Relaxed structures: amorphous SiO2/HfO2 with an oxide layer of 50% Ca and 50% Gd

Each slab has the added oxide between SiO2 below and HfO2 above. Learned potentials melted, quenched and relaxed it. DFT then relaxed only its middle, for up to 12 steps.

A slab (Ca4Gd4Hf24O106Si24), relaxed in r2SCAN:
162
Lattice="10.5 0 0 0 10.5 0 0 0 29" pbc="T T F"
O 6.88 1.986 5.276
O 9.453 3.037 5.266
O 0.9 5.006 5.37
O 8.8 5.603 5.49
O 7.811 8.13 5.511
O 8.746 0.333 5.649
O 3.539 5.602 5.667
O 6.226 5.941 5.769
O 4.389 0.881 5.929
Si 8.409 1.913 5.852
Si 9.922 4.499 5.886
O 1.839 7.519 5.88
O 4.967 3.49 5.975
Si 2.026 5.938 6.133
Si 7.684 6.596 6.113
Si 5.539 1.998 6.199
O 10.185 8.838 6.199
O 2.057 10.131 6.181
Si 4.941 5.082 6.286
Si 8.664 9.329 6.26
Si 1.22 8.806 6.623
Si 3.386 0.126 6.97
O 8.416 2.32 7.423
O 10.035 4.465 7.515
O 5.978 1.661 7.745
O 1.813 5.718 7.734
O 7.998 6.759 7.727
O 3.985 9.291 7.656
O 8.048 9.364 7.78
O 4.933 5.23 7.889
O 3.024 1.074 8.213
O 1.264 8.725 8.244
O 1.68 3.224 8.312
Si 0.859 4.606 8.429
O 5.887 7.891 8.438
Si 7.259 2.281 8.539
Si 7.469 8.053 8.579
Si 4.512 8.521 8.957
Si 2.749 2.37 9.127
O 6.79 3.716 9.153
Si 5.256 4.417 9.238
O 4.061 3.313 9.378
O 3.244 7.741 9.641
O 7.316 1.186 9.787
Si 1.659 8.424 9.781
O 5.171 9.708 9.935
O 0.662 4.656 10.024
O 8.257 8.105 10.017
O 0.431 7.433 10.345
O 1.94 2.212 10.521
O 5.335 5.32 10.533
Si 6.014 0.406 10.622
O 1.792 9.514 10.92
O 9.832 2.542 11.05
Si 0.745 3.296 11.003
Si 9.408 7.426 11.026
O 5.002 1.547 11.173
O 8.921 6.029 11.532
Ca 7.338 4.563 11.574
Ca 3.406 4.958 11.73
Gd 8.872 0.834 12.035
O 6.8 10.482 11.96
O 1.421 3.876 12.34
O 9.628 8.496 12.363
Ca 1.748 8.408 12.841
O 7.499 2.391 12.934
O 5.125 3.87 12.879
Hf 5.391 1.732 13.119
O 2.905 6.517 13.36
O 9.864 1.699 13.903
O 3.584 1.785 13.885
O 6.969 5.391 13.898
Si 9.447 8.503 14.049
Gd 1.492 2.662 14.224
O 8.385 9.765 14.22
Si 5.663 4.457 14.301
O 5.86 0.29 14.575
O 8.847 7.104 14.593
Hf 8.333 2.583 14.73
O 0.41 8.767 14.666
O 9.169 4.373 14.836
Si 3.05 5.921 14.857
Si 8.2 5.683 14.983
O 6.187 3.107 15.051
O 4.592 5.355 15.082
O 2.103 4.614 15.179
Si 7.2 10.228 15.294
O 1.675 1.502 16.009
O 7.728 1.104 16.12
Ca 4 1.333 16.074
O 2.733 6.946 16.075
O 7.064 8.986 16.285
O 7.577 5.567 16.456
Gd 1.592 8.646 17.052
Gd 1.769 4.982 17.428
O 2.883 10.458 17.634
O 3.004 3.017 17.692
O 0.487 6.836 17.75
O 0.324 3.3 17.799
O 5.582 3.328 17.843
O 0.218 10.352 17.79
O 5.439 10.485 17.814
Hf 1.522 1.54 17.971
O 5.953 6.878 18.147
Hf 6.724 1.594 18.152
Hf 6.874 4.948 18.207
Hf 6.794 8.784 18.223
O 8.049 3.059 18.403
O 7.822 0.124 18.9
O 8.581 8.264 18.887
O 3.298 5.237 19.042
O 3.192 8.335 18.971
O 8.53 5.343 19.237
Hf 4.149 3.288 19.34
Hf 4.024 10.264 19.313
Hf 9.72 3.519 19.403
Hf 9.929 6.834 19.391
Hf 9.682 10.134 19.411
Hf 4.398 6.838 19.456
O 2.982 1.507 19.655
O 0.061 1.577 19.803
O 5.606 1.662 19.853
O 5.668 4.995 19.918
O 0.473 5.07 19.902
O 5.574 8.729 19.906
O 0.394 8.585 19.957
O 4.416 3.339 21.537
O 9.665 3.334 21.529
O 4.416 6.839 21.536
O 9.664 6.838 21.529
O 4.417 10.341 21.536
O 9.666 10.339 21.533
O 1.696 3.34 21.724
O 6.945 3.341 21.73
O 1.695 6.839 21.729
O 6.945 6.842 21.736
O 1.697 10.338 21.727
O 6.946 10.344 21.731
Hf 0.581 1.588 22.01
Hf 5.831 1.592 22.02
Hf 0.583 5.087 22.011
Hf 5.833 5.091 22.021
Hf 0.583 8.589 22.012
Hf 5.834 8.593 22.019
Hf 3.167 3.339 23.119
Hf 8.421 3.339 23.117
Hf 3.169 6.838 23.121
Hf 8.423 6.839 23.12
Hf 3.169 10.338 23.119
Hf 8.42 10.341 23.119
O 2.024 1.591 23.536
O 4.466 1.589 23.496
O 7.275 1.592 23.544
O 9.719 1.59 23.489
O 2.024 5.088 23.541
O 4.467 5.09 23.495
O 7.277 5.09 23.547
O 9.719 5.087 23.486
O 2.025 8.59 23.542
O 4.467 8.588 23.492
O 7.277 8.595 23.546
O 9.719 8.584 23.488

A slab (Ca4Gd4Hf24O106Si24), relaxed in r2SCAN:
162
Lattice="10.5 0 0 0 10.5 0 0 0 30" pbc="T T F"
O 8.882 0.385 5.49
O 0.942 1.291 5.583
O 3.593 0.827 5.717
O 0.524 9.231 5.712
O 6.196 0.616 5.802
O 0.556 6.672 5.944
Si 10.387 0.167 6.07
O 2.601 3.229 6.225
Si 7.65 1.052 6.336
Si 2.325 1.642 6.326
O 7.774 2.646 6.283
O 9.667 4.363 6.441
O 2.803 8.039 6.449
O 5.389 7.23 6.632
Si 1.197 8.036 6.565
Si 4.857 0.524 6.7
O 7.023 5.058 6.706
O 4.294 5.002 7.037
Si 0.125 5.529 7.011
Si 8.195 3.984 7.062
Si 5.708 5.776 7.293
Si 4.173 8.086 7.309
Si 2.924 4.26 7.44
O 4.696 9.592 7.402
O 10.269 0.291 7.68
O 1.544 5.079 7.671
O 7.701 0.554 7.888
O 2.305 1.253 7.929
O 4.858 1.587 7.958
O 9.619 6.216 8.104
O 0.794 8.129 8.162
O 8.791 8.791 8.584
Si 8.999 10.402 8.59
O 8.339 3.732 8.659
Si 3.509 1.893 8.836
O 3.242 3.494 8.845
O 3.883 7.493 8.803
Si 9.894 7.629 8.841
O 5.988 5.991 8.881
O 8.97 0.906 9.848
Si 5.282 7.244 9.812
Si 8.64 2.626 9.938
O 6.04 8.652 9.93
Ca 6.196 0.367 10.059
O 3.758 1.15 10.224
O 10.118 3.141 10.345
O 10.286 7.454 10.381
Ca 2.306 6.662 10.711
O 7.288 2.481 10.793
O 4.546 6.814 11.171
O 1.687 4.7 11.315
Si 0.752 3.443 11.469
O 1.725 2.109 11.662
Si 3.233 1.517 11.81
Si 10.201 7.813 12.018
O 10.093 9.441 12.122
O 4.401 2.415 12.361
O 3.147 0 12.471
O 7.337 5.205 12.553
O 1.07 7.216 12.583
O 8.806 7.292 12.564
Gd 6.408 3.309 12.841
O 10.344 3.809 12.803
O 9.696 1.365 12.918
Ca 4.796 7.505 13.355
Si 10.049 10.374 13.439
Si 7.956 6.304 13.543
Si 9.727 2.705 13.873
Ca 1.469 5.283 13.867
O 3.676 5.78 14.034
Si 2.618 10.12 13.989
O 1.031 10.358 14.121
O 8.205 2.905 14.37
O 6.805 7.113 14.403
O 3.087 8.717 14.589
O 9.03 9.971 14.603
O 6.066 4.322 14.766
O 8.932 5.949 14.831
O 3.209 0.855 14.897
O 5.72 1.718 15.034
O 0.32 2.726 15.006
Hf 4.489 5.105 15.665
Si 4.581 0.948 15.837
O 2.608 4.214 16.044
Hf 6.993 3.069 16.093
Hf 7.707 6.58 16.359
Gd 1.607 1.885 16.519
O 4.878 10.056 16.587
Hf 8.983 10.102 16.594
O 5.743 6.38 16.841
Gd 2.173 8.274 16.863
O 7.62 1.317 17.016
O 3.318 6.282 17
O 7.722 8.511 17.029
O 3.863 1.733 17.107
O 5.26 3.741 17.099
O 7.813 4.617 17.131
O 0.028 8.858 17.073
O 10.364 0.922 17.412
Si 2.135 4.968 17.507
O 1.021 6.166 17.734
O 2.208 10.237 17.781
O 1.323 3.571 17.985
O 8.714 6.62 18.391
O 4.077 8.372 18.463
Hf 4.137 10.431 18.497
Hf 4.624 6.561 18.583
Hf 4.33 3.026 18.743
O 8.724 10.131 18.717
O 5.543 1.471 19.021
O 3.224 4.882 18.955
Hf 0.395 10.003 18.997
Hf 7.515 1.181 19.072
O 8.448 2.925 19.175
Hf 7.891 4.85 19.226
Hf 7.851 8.356 19.222
O 2.93 1.544 19.392
Hf 0.21 6.742 19.493
O 1.718 8.274 19.502
O 6.416 6.681 19.571
O 6.394 9.823 19.644
Gd 0.128 2.966 19.715
O 5.973 3.918 19.662
O 9.825 5.031 20
O 9.752 8.4 19.972
O 10.475 0.943 20.173
O 4.024 6.614 20.691
O 4.022 10.059 20.682
O 4.004 3.138 20.918
O 7.383 1.384 21.241
O 7.458 4.919 21.305
O 1.511 6.474 21.288
O 7.439 8.27 21.299
Hf 2.872 8.386 21.267
Hf 3.057 1.304 21.403
O 1.625 3.218 21.403
Hf 3.078 4.87 21.46
O 1.715 10.097 21.468
Hf 5.942 3.119 21.643
Hf 5.941 6.623 21.643
Hf 5.941 10.12 21.646
O 5.051 1.37 22.268
O 9.527 3.111 22.3
O 5.053 4.871 22.261
O 9.526 6.616 22.302
O 5.051 8.37 22.27
O 9.525 10.114 22.311
Hf 8.463 1.368 23.016
Hf 8.465 4.869 23.003
Hf 8.463 8.369 23.012
O 2.104 1.367 23.189
Hf 0.777 3.116 23.236
O 2.106 4.87 23.188
Hf 0.778 6.617 23.238
O 2.108 8.369 23.2
Hf 0.778 10.114 23.242
O 7.249 3.118 23.363
O 7.247 6.613 23.358
O 7.247 10.114 23.369
O 10.238 1.369 24.085
O 10.238 4.864 24.076
O 10.237 8.363 24.083

A slab (Ca4Gd4Hf24O106Si24), relaxed in r2SCAN:
162
Lattice="10.5 0 0 0 10.5 0 0 0 29" pbc="T T F"
O 8.595 2.858 5.429
O 0.786 3.398 5.605
O 10.207 0.818 5.693
O 5.875 2.416 5.75
O 2.65 5.409 5.767
O 3.262 2.797 5.903
Si 10.053 2.413 6.031
O 3.583 8.041 5.977
O 1.741 9.798 5.969
O 4.184 0.282 6.189
Si 7.246 3.088 6.33
Si 2.167 3.931 6.308
Si 4.482 1.883 6.434
O 9.866 8.601 6.387
O 5.073 6.066 6.541
Si 0.245 10.005 6.503
O 7.181 4.684 6.612
Si 3.532 6.531 6.581
O 7.477 7.368 6.579
Si 3.209 9.513 6.564
Si 6.567 6.095 7.115
Si 8.673 8.107 7.411
O 10.048 2.59 7.641
O 7.49 2.323 7.739
O 2.063 4.099 7.943
O 4.572 2.184 8.023
O 2.935 6.519 8.101
O 0.291 10.341 8.093
O 3.147 9.309 8.167
O 8.343 9.506 8.206
Si 8.811 2.454 8.661
O 6.499 6.269 8.736
O 8.938 7.068 8.68
Si 2.335 5.307 9.013
Si 9.527 10.202 9.103
O 0.689 5.508 9.384
O 8.958 3.783 9.543
O 4.874 0.075 9.647
O 8.978 1.168 9.639
Si 4.948 1.72 9.565
Si 7.659 6.915 9.73
Si 3.554 9.633 9.682
O 6.33 2.192 10.18
Si 9.937 4.9 10.176
O 3.261 5.457 10.344
O 3.859 8.214 10.387
O 10.007 9.375 10.385
O 3.698 2.273 10.523
O 2.418 10.489 10.482
O 7.063 8.018 10.649
O 8.566 5.834 10.787
Si 3.166 6.96 11.143
Si 2.657 1.326 11.381
O 1.648 7.153 11.482
O 0.004 4.369 11.559
O 1.306 2.134 11.708
Gd 7.743 1.753 11.822
Si 9.849 9.286 12.05
O 7.184 3.982 12.165
O 8.497 10.221 12.245
Si 7.95 5.353 12.405
O 4.144 6.735 12.446
O 9.336 7.801 12.535
Si 0.418 3.151 12.648
Gd 6.891 8.787 12.746
O 3.405 0.942 12.772
Ca 5.106 4.54 12.837
O 6.062 0.574 12.883
O 0.595 9.715 12.928
O 6.95 6.451 13.055
O 9.561 2.456 13.166
Gd 0.576 6.356 13.186
O 9.094 5.276 13.531
O 1.325 4.072 13.613
Si 4.749 1.109 13.653
Si 3.934 7.014 14.096
O 4.931 2.662 14.2
O 2.351 7.148 14.395
O 4.796 8.318 14.553
O 4.482 5.628 14.695
O 7.768 8.59 14.849
Hf 8.285 6.656 14.91
Ca 0.993 9.123 14.985
O 4.527 0.414 15.108
O 10.193 7.057 15.241
Ca 2.568 4.659 15.36
Ca 8.549 2.587 15.669
O 7.26 5.141 15.748
Hf 4.761 2.248 16.3
O 9.367 0.488 16.432
Hf 4.613 9.255 16.396
O 2.909 2.874 16.606
O 0.88 5.149 16.622
Hf 8.416 9.223 16.741
O 2.57 9.285 16.652
O 6.66 1.863 16.851
O 6.465 9.631 17.006
O 8.298 7.121 17.071
O 0.04 8.723 17.238
O 5.143 4.126 17.346
Hf 6.357 5.753 17.404
O 9.726 2.93 17.54
Hf 10.445 6.576 17.467
O 4.759 7.366 17.463
O 4.456 0.625 17.601
Si 1.597 9.058 17.995
Gd 1.373 3.629 18.21
O 1.647 7.382 18.326
Hf 9.751 0.986 18.455
O 1.126 0.048 18.625
Hf 6.585 0.639 18.6
O 7.515 4.906 18.648
O 8.363 10.004 18.639
O 2.874 5.221 18.941
O 10.313 5.334 19.098
Hf 4.383 3.895 19.234
Hf 3.643 7.091 19.15
O 2.935 9.086 19.18
O 8.065 1.934 19.276
O 2.938 2.442 19.321
Hf 8.916 3.768 19.293
Hf 3.55 0.525 19.391
O 5.427 2.128 19.648
O 5.262 5.806 19.605
O 5.418 9.789 19.639
O 0.151 2.4 19.725
O 4.194 0.536 21.294
O 9.444 0.542 21.288
O 4.19 4.04 21.291
O 9.439 4.042 21.289
O 4.193 7.54 21.294
O 9.442 7.533 21.291
O 1.47 0.535 21.489
O 6.722 0.536 21.48
O 1.468 4.036 21.494
O 6.718 4.036 21.481
O 1.47 7.53 21.492
O 6.719 7.537 21.482
Hf 0.355 2.285 21.775
Hf 5.604 2.285 21.772
Hf 0.353 5.783 21.781
Hf 5.603 5.786 21.771
Hf 0.357 9.283 21.774
Hf 5.603 9.287 21.775
Hf 2.941 0.533 22.879
Hf 8.191 0.536 22.871
Hf 2.942 4.034 22.88
Hf 8.188 4.035 22.872
Hf 2.941 7.532 22.881
Hf 8.188 7.535 22.873
O 4.234 2.285 23.245
O 9.482 2.288 23.244
O 4.237 5.786 23.248
O 9.483 9.289 23.241
O 1.792 2.284 23.305
O 7.041 2.286 23.298
O 1.794 5.783 23.312
O 7.041 5.786 23.297
O 9.483 5.785 23.253
O 1.792 9.282 23.304
O 4.235 9.288 23.251
O 7.042 9.286 23.299

A slab (Ca4Gd4Hf24O106Si24), relaxed in r2SCAN:
162
Lattice="10.5 0 0 0 10.5 0 0 0 29" pbc="T T F"
O 2.804 2.815 5.347
O 8.186 3.61 5.328
O 5.684 2.677 5.494
O 4.209 0.537 5.558
O 9.304 6.249 5.585
O 7.726 0.898 5.712
O 0.268 4.088 5.668
O 0.856 7.983 5.77
Si 4.201 2.12 5.92
Si 7.235 2.443 6.003
Si 9.264 4.665 6.001
O 8.827 8.846 6.011
O 6.186 9.282 5.991
O 3.549 8.567 6.078
Si 1.425 3.113 6.239
Si 9.853 7.605 6.321
Si 4.667 9.713 6.379
Si 7.643 9.903 6.404
O 0.707 1.694 6.632
Si 2.077 8.446 6.753
O 1.689 9.894 7.358
O 4.124 2.274 7.526
O 7.365 2.613 7.625
O 1.978 3.761 7.624
O 8.797 4.752 7.556
Si 0.971 0.713 7.915
O 10.065 7.369 7.947
O 2.145 7.383 7.986
O 4.688 10.034 7.967
O 7.71 10.076 8.014
Si 2.926 2.761 8.493
Si 7.881 3.848 8.543
O 10.11 0.345 8.678
O 1.993 1.491 8.923
Si 0.854 7.152 8.95
O 0.762 5.591 9.328
Si 8.746 10.176 9.32
O 6.596 4.412 9.373
Si 4.684 9.736 9.518
O 9.073 3.808 9.724
O 3.128 9.649 9.873
O 3.115 3.479 9.952
O 5.335 8.358 10.037
O 0.836 8.316 10.062
O 5.341 0.569 10.176
O 8.842 8.806 10.203
Si 10.153 4.907 10.307
O 8.281 0.767 10.456
Si 2.253 8.654 10.768
Si 6.12 4.455 10.937
O 9.476 6.228 10.953
O 5.116 5.746 11.151
O 2.859 7.261 11.154
O 5.535 2.953 11.341
Si 2.183 3.455 11.319
O 0.65 4.069 11.301
O 7.168 7.251 11.312
Si 5.593 7.378 11.324
Si 8.716 7.622 11.388
Si 5.41 1.352 11.572
O 1.786 1.887 11.646
O 7.33 4.734 11.973
O 1.931 9.691 11.987
Si 8.276 0.975 12.075
Si 2.455 0.666 12.442
O 4.09 0.822 12.421
O 8.518 2.554 12.394
O 6.648 0.733 12.479
O 2.941 4.077 12.576
O 5.02 7.884 12.751
O 9.087 7.991 12.906
O 9.373 0.32 13.012
Gd 3.315 6.223 12.992
Si 7.864 3.818 13.189
Ca 0.365 9.139 13.631
Ca 0.087 2.335 13.79
O 1.783 0.666 13.89
O 1.932 7.522 14.146
O 6.632 3.532 14.182
O 9.069 4.266 14.184
Ca 5.262 9.87 14.229
O 3.534 5.631 15.233
O 4.298 1.539 15.268
Gd 4.77 3.642 15.385
Ca 8.4 8.14 15.394
Gd 2.552 0.559 15.943
Hf 2.695 7.289 15.921
O 3.734 9.017 15.858
O 10.443 9.107 15.863
O 0.83 2.122 16.013
O 6.431 9.046 15.985
Gd 7.902 4.174 16.148
O 6.152 5.457 16.25
O 6.484 2.656 16.745
O 1.493 7.471 17.523
Hf 5.259 9.006 17.545
O 9.078 7.447 17.552
O 9.382 3.43 17.671
O 4.029 7.185 17.702
O 1.397 0.089 17.843
O 4.059 0.317 17.808
O 9.342 0.296 17.813
Hf 0.185 1.856 17.819
O 4.348 3.781 17.827
Hf 0.06 8.92 17.815
Hf 5.433 5.712 18.065
Hf 5.509 1.813 18.22
O 6.47 10.434 18.461
O 6.395 7.538 18.573
O 7.25 5.106 18.691
O 1.775 2.287 19.001
O 1.871 5.41 19.28
Hf 8.232 7.063 19.268
Hf 2.655 7.25 19.334
Hf 2.766 0.099 19.398
Hf 8.173 0.368 19.395
O 7.075 2.203 19.423
Hf 8.496 3.727 19.433
Hf 2.995 3.832 19.402
O 1.505 8.907 19.619
O 4.08 9.006 19.729
O 9.113 8.955 19.729
O 9.578 1.935 19.863
O 4.218 1.961 19.872
O 4.375 5.5 19.866
O 9.417 5.5 19.91
O 3.024 0.237 21.488
O 8.275 0.23 21.488
O 3.02 3.726 21.484
O 8.271 3.734 21.488
O 3.026 7.232 21.483
O 8.274 7.23 21.489
O 0.301 0.23 21.686
O 5.553 0.231 21.679
O 0.299 3.731 21.684
O 5.549 3.729 21.681
O 0.301 7.23 21.678
O 5.552 7.232 21.685
Hf 4.434 1.979 21.972
Hf 9.687 1.98 21.972
Hf 4.438 5.48 21.967
Hf 9.685 5.481 21.972
Hf 4.439 8.982 21.969
Hf 9.687 8.979 21.972
Hf 1.773 0.23 23.073
Hf 7.022 0.23 23.072
Hf 1.772 3.729 23.071
Hf 7.02 3.729 23.072
Hf 1.773 7.229 23.067
Hf 7.024 7.23 23.075
O 3.066 1.982 23.447
O 8.314 1.983 23.443
O 3.067 5.479 23.438
O 8.317 5.482 23.447
O 3.067 8.982 23.439
O 8.317 8.98 23.445
O 0.624 1.981 23.499
O 5.873 1.98 23.498
O 0.626 5.483 23.497
O 5.875 5.48 23.496
O 0.626 8.977 23.498
O 5.876 8.984 23.5

A slab (Ca4Gd4Hf24O106Si24), relaxed in r2SCAN:
162
Lattice="10.5 0 0 0 10.5 0 0 0 29" pbc="T T F"
O 7.322 1.73 5.324
O 6.641 9.567 5.404
O 9.236 10.458 5.433
O 0.609 8.67 5.549
O 7.77 4.581 5.642
O 7.495 7.1 5.59
O 1.306 0.767 5.793
Si 7.697 0.242 5.876
O 10.034 6.24 5.855
O 2.22 6.694 6.05
O 4.83 7.526 5.992
Si 6.352 8.117 6.136
Si 0.179 10.134 6.087
Si 7.357 3.101 6.231
Si 8.454 5.959 6.232
O 3.028 2.708 6.263
Si 0.727 7.261 6.35
O 4.219 4.967 6.352
Si 3.73 6.478 6.616
O 5.844 3.1 6.848
Si 1.938 1.7 6.965
Si 4.263 3.494 7.019
O 8.655 2.882 7.159
O 7.672 0.173 7.51
O 6.643 8.289 7.719
O 0.143 10.117 7.718
O 0.671 2.4 7.766
O 8.443 6.073 7.865
O 0.541 7.594 7.95
O 2.887 0.908 8.051
O 3.634 6.554 8.214
Si 9.725 2.888 8.347
Si 7.491 9.409 8.519
O 3.903 3.24 8.611
Si 0.024 8.908 8.798
O 10.012 4.357 8.981
O 8.91 8.822 9.11
Si 3.465 1.809 9.25
Si 8.709 5.339 9.32
O 7.579 4.095 9.529
O 9.439 1.814 9.565
Si 3.755 6.782 9.822
O 6.653 9.775 9.852
O 4.527 0.862 9.958
O 0.902 9.368 10.02
O 3.434 8.383 10.203
O 2.289 2.172 10.288
O 5.122 6.234 10.594
O 8.695 6.307 10.584
O 6.675 1.806 10.665
O 2.58 6.052 10.674
Si 5.853 0.405 10.764
Si 7.353 3.238 10.879
Si 2.149 9.05 10.961
Si 9.446 1.467 11.161
O 8.921 0.034 11.534
Ca 7.879 8.387 11.51
Si 1.978 1.527 11.711
O 2.521 10.454 11.7
O 8.705 2.868 11.772
O 6.536 4.192 11.878
O 0.396 1.519 11.964
Si 5.513 5.464 12.028
O 1.439 7.983 12.014
Si 2.36 6.617 12.203
O 5.562 10.184 12.152
O 4.219 4.65 12.656
O 2.597 2.534 12.809
O 1.719 5.307 12.955
O 6.371 6.356 13.044
O 3.6 7.209 13.045
Si 2.847 4.073 13.307
O 8.373 8.961 13.596
Ca 10.405 9.916 13.627
Ca 8.56 4.709 13.676
Gd 4.279 9.184 13.757
O 2.342 10.082 14.309
O 2.657 3.978 14.872
O 6.037 8.639 14.964
Si 7.675 8.689 15
Gd 5.954 6.247 15.34
O 10.271 0.967 15.361
O 10.091 4.246 15.353
O 0.523 8.27 15.406
O 7.32 4.517 15.497
Ca 1.801 6.15 15.483
O 8.087 7.192 15.51
Gd 1.232 2.581 15.796
O 3.45 8.211 15.988
Hf 1.901 9.498 16.105
O 8.222 9.668 16.221
O 4.053 5.532 16.3
O 2.678 0.952 16.628
Hf 8.723 4.11 16.871
Hf 9.16 0.784 17.022
O 7.758 2.267 17.009
Gd 9.496 7.785 17.214
O 0.751 6.375 17.402
O 10.357 2.522 17.62
O 0.164 9.884 17.637
O 5.866 6.422 17.713
O 5.334 9.677 17.739
O 5.029 2.562 17.811
O 8.629 5.883 17.807
Hf 4.303 7.835 17.901
Hf 4.187 4.544 17.99
Hf 4.023 0.772 18.097
O 2.397 3.674 18.087
O 2.797 9.229 18.264
O 3.244 6.288 18.812
O 7.91 0.596 18.854
Hf 6.781 2.349 18.93
O 7.846 3.998 18.917
O 7.9 7.972 19.084
Hf 7.127 5.985 19.191
Hf 1.3 6.139 19.215
Hf 1.099 2.625 19.262
Hf 6.703 9.53 19.3
Hf 1.23 9.854 19.345
O 2.525 1.077 19.368
O 5.425 4.551 19.657
O 0.452 7.93 19.698
O 0.056 0.941 19.82
O 5.432 0.856 19.751
O 0.331 4.444 19.77
O 5.277 8.027 19.753
O 1.411 2.668 21.389
O 6.659 2.673 21.383
O 1.412 6.173 21.388
O 6.66 6.169 21.381
O 1.412 9.67 21.393
O 6.661 9.67 21.382
O 4.13 2.671 21.574
O 9.385 2.672 21.582
O 4.134 6.171 21.582
O 9.383 6.174 21.577
O 4.133 9.673 21.575
O 9.386 9.671 21.582
Hf 0.001 0.922 21.874
Hf 5.25 0.923 21.862
Hf 5.247 4.42 21.864
Hf 10.498 4.424 21.868
Hf 0.002 7.921 21.873
Hf 5.25 7.923 21.862
Hf 2.663 2.669 22.972
Hf 7.911 2.671 22.969
Hf 2.663 6.171 22.973
Hf 7.911 6.17 22.967
Hf 2.668 9.67 22.974
Hf 7.914 9.669 22.968
O 1.369 0.922 23.35
O 6.617 0.923 23.335
O 1.366 4.425 23.34
O 6.613 4.421 23.339
O 1.372 7.92 23.348
O 6.618 7.922 23.336
O 3.813 0.921 23.391
O 9.058 0.921 23.395
O 3.808 4.417 23.393
O 9.056 4.423 23.392
O 3.814 7.924 23.392
O 9.06 7.919 23.395

A slab (Ca4Gd4Hf24O106Si24), relaxed in r2SCAN:
162
Lattice="10.5 0 0 0 10.5 0 0 0 29" pbc="T T F"
O 2.17 0.05 5.418
O 4.675 0.869 5.443
O 9.89 1.242 5.377
O 7.197 1.579 5.62
O 4.207 8.718 5.779
O 5.341 3.475 5.898
Si 3.661 10.243 6.048
Si 0.76 0.581 6.07
Si 5.706 1.906 6.163
O 4.379 6.017 6.157
O 2.787 3.875 6.259
Si 8.631 1.666 6.37
Si 4.265 4.461 6.612
Si 4.683 7.5 6.77
O 0.191 9.733 6.777
O 0.354 4.46 6.928
O 1.183 1.843 6.995
O 8.65 3.185 6.959
O 6.298 7.531 7.031
Si 1.56 3.396 7.207
O 8.454 5.859 7.334
O 8.646 0.603 7.613
Si 9.352 4.511 7.563
O 3.704 10.429 7.673
O 5.608 1.663 7.78
Si 7.62 7.162 7.918
O 8.622 8.437 7.915
Si 9.533 9.768 7.919
O 3.813 7.754 8.125
O 4.452 4.374 8.236
Si 4.726 0.668 8.703
O 2.054 3.38 8.752
O 9.582 4.357 9.159
Si 3.204 4.365 9.329
O 10.194 9.94 9.409
O 2.685 5.885 9.523
O 7.432 6.886 9.488
O 3.718 1.549 9.596
Si 3.59 7.235 9.673
O 5.514 10.258 9.776
O 4.884 6.725 10.524
O 2.884 8.37 10.572
Si 9.841 4.388 10.741
O 7.419 1.078 10.759
O 3.633 3.798 10.821
Si 8.201 7.027 10.895
Si 10.028 9.679 10.983
Si 3.637 2.152 11.073
O 0.862 4.421 11.107
Si 6.016 0.399 11.208
O 8.914 8.49 11.188
O 9.166 5.814 11.258
O 9.08 3.098 11.38
O 6.22 4.628 11.667
O 5.034 1.638 11.798
Si 5.715 6.104 11.78
O 0.826 9.257 11.814
O 9.636 0.502 11.903
Si 8.456 1.709 11.851
O 2.38 1.784 11.929
O 7.007 7.134 11.98
Si 2.26 8.439 12.109
O 6.018 9.857 12.406
Gd 2.21 4.76 12.689
O 2.005 6.972 12.681
O 2.933 9.552 13.076
O 4.888 6.28 13.206
O 7.716 1.725 13.256
Ca 7.784 8.88 13.426
Gd 1.331 0.903 13.517
Ca 5.97 3.395 13.466
O 0.803 3.227 13.696
O 3.686 3.708 14.014
Gd 4.733 10.363 14.28
Si 5.457 6.596 14.718
O 6.983 7.132 14.687
O 8.763 3.825 14.782
Si 10.338 3.414 14.976
O 2.835 1.035 15.084
O 4.567 7.961 15.143
O 6.706 9.838 15.116
O 5.425 1.873 15.297
Ca 7.925 1.672 15.482
O 10.409 1.836 15.585
O 5.457 5.259 15.634
Gd 8.839 5.989 15.609
O 9.095 8.279 15.635
Hf 3.63 2.756 15.674
O 0.37 4.753 15.796
O 2.243 8.494 16.366
Si 3.824 8.273 16.588
Hf 7.457 8.705 16.563
O 7.951 0.097 17.215
O 2.052 3.096 17.157
O 4.44 9.69 17.222
O 7.357 6.476 17.256
O 7.216 3.364 17.422
O 4.602 3.297 17.476
O 4.388 6.999 17.456
Hf 0.627 1.507 17.622
O 9.923 6.541 17.553
O 0.018 10.1 17.614
Ca 6.048 1.376 17.741
Hf 5.978 4.926 17.721
O 9.917 3.14 17.783
Hf 0.768 8.198 17.785
Hf 0.723 4.789 17.947
O 1.857 6.477 18.011
O 2.334 1.171 18.74
O 7.717 8.542 18.677
Hf 8.83 10.28 19.049
Hf 3.356 3.006 19.052
Hf 8.55 6.675 19.102
O 2.243 8.642 19.113
Hf 8.452 3.235 19.156
Hf 3.441 6.777 19.216
Hf 3.635 10.086 19.177
O 7.328 5.006 19.334
O 7.629 1.425 19.371
O 4.658 5.019 19.401
O 10.194 1.367 19.504
O 2.013 4.447 19.49
O 4.73 1.328 19.576
O 9.87 4.972 19.559
O 10.062 8.307 19.555
O 4.706 8.379 19.676
O 3.605 3.136 21.224
O 8.856 3.13 21.22
O 3.598 6.646 21.228
O 8.85 6.64 21.221
O 3.596 10.143 21.225
O 8.847 10.141 21.219
O 0.884 3.138 21.413
O 6.133 3.138 21.412
O 0.876 6.64 21.419
O 6.125 6.641 21.422
O 0.874 10.141 21.419
O 6.124 10.139 21.421
Hf 5.012 1.39 21.708
Hf 10.262 1.39 21.705
Hf 5.016 4.887 21.709
Hf 10.267 4.886 21.703
Hf 5.01 8.392 21.713
Hf 10.261 8.391 21.705
Hf 2.349 3.138 22.807
Hf 7.601 3.135 22.803
Hf 2.347 6.64 22.81
Hf 7.6 6.638 22.806
Hf 2.345 10.141 22.809
Hf 7.597 10.139 22.805
O 1.198 1.393 23.234
O 3.64 1.39 23.182
O 6.45 1.391 23.233
O 8.89 1.385 23.178
O 1.204 4.887 23.233
O 3.644 4.889 23.178
O 6.456 4.886 23.233
O 8.895 4.884 23.172
O 1.198 8.39 23.233
O 3.639 8.395 23.185
O 6.451 8.389 23.236
O 8.891 8.39 23.176
